Relaxed structures: P63/mmc Zn(0001) on Pm-3m TiRu(111)

3 cells of Zn(0001) on 1 of TiRu(111), with [01-10] along [10-1]; the film is strained by −4.8% and −4.8% in the plane and +10.1% along its normal. The learned potential PET-MAD placed the film on the substrate, for up to three pairs of terminations. DFT then relaxed up to 6 Å on each side of the interface, with the rest of the substrate held and the rest of the film rigid, and the same atoms of each slab alone.

The interface (Ru7Ti7Zn15), relaxed in r2SCAN+rVV10:
29
Lattice="4.3326 0 0 -2.1663 3.7521 0 0 0 38.4" pbc="T T F"
Ti 0 2.5 7.368
Ru 2.166 1.249 8.22
Ti 0 0.001 8.914
Ru -0.001 2.501 9.869
Ti 2.166 1.251 10.725
Ru -2.166 3.752 11.633
Ti 0 2.501 12.517
Ru 2.166 1.251 13.401
Ti 4.331 0.002 14.281
Ru -0.003 2.504 15.155
Ti 2.16 1.256 16.057
Ru 4.319 0.01 16.867
Ti -0.012 2.512 17.826
Ru 2.157 1.26 18.642
Zn -0.004 0.008 19.493
Zn 0.022 2.496 20.415
Zn 2.223 1.22 21.167
Zn -0.994 3.064 22.751
Zn 3.351 0.554 23.53
Zn 1.155 1.821 23.477
Zn 0.453 0.56 25.927
Zn 2.62 1.811 25.927
Zn 0.453 3.062 25.927
Zn 3.343 0.555 28.526
Zn 1.177 1.806 28.526
Zn -0.99 3.057 28.526
Zn 0.455 0.559 31.126
Zn 2.621 1.81 31.126
Zn 0.455 3.061 31.126

The strained slab of P63/mmc Zn(0001) alone (Zn15), relaxed in r2SCAN+rVV10:
15
Lattice="4.3326 0 0 -2.1663 3.7521 0 0 0 24" pbc="T T F"
Zn 0.49 0.664 6.857
Zn 2.663 1.91 6.884
Zn 0.491 3.164 6.875
Zn 1.212 1.924 9.427
Zn -0.954 3.177 9.437
Zn 3.379 0.674 9.603
Zn 0.439 0.579 12.06
Zn 2.606 1.83 12.06
Zn 0.439 3.08 12.06
Zn 3.329 0.574 14.659
Zn 1.162 1.824 14.659
Zn -1.004 3.075 14.659
Zn 0.441 0.578 17.259
Zn 2.607 1.828 17.259
Zn 0.441 3.079 17.259

The interface (Ru7Ti7Zn15), relaxed in r2SCAN+rVV10:
29
Lattice="4.3326 0 0 -2.1663 3.7521 0 0 0 38.4" pbc="T T F"
Ru 2.169 1.251 7.358
Ti 2.166 3.748 7.978
Ru -0.001 2.502 8.918
Ti 2.166 1.249 9.694
Ru 2.166 3.751 10.633
Ti 0 2.501 11.49
Ru 2.166 1.251 12.397
Ti 0 0 13.281
Ru -0.002 2.504 14.153
Ti 2.165 1.253 15.024
Ru 4.326 0.007 15.927
Ti -0.01 2.512 16.783
Ru 2.157 1.261 17.642
Ti -0.002 0.011 18.517
Zn 0.022 2.499 19.615
Zn 2.208 1.238 20.261
Zn -2.089 3.71 21.192
Zn 1.281 1.742 22.77
Zn -0.884 2.984 23.54
Zn 3.42 0.499 23.567
Zn 0.532 0.48 25.978
Zn 2.698 1.73 25.978
Zn 0.532 2.981 25.978
Zn 3.421 0.474 28.577
Zn 1.255 1.725 28.577
Zn -0.912 2.976 28.577
Zn 0.533 0.478 31.177
Zn 2.699 1.729 31.177
Zn 0.533 2.98 31.177
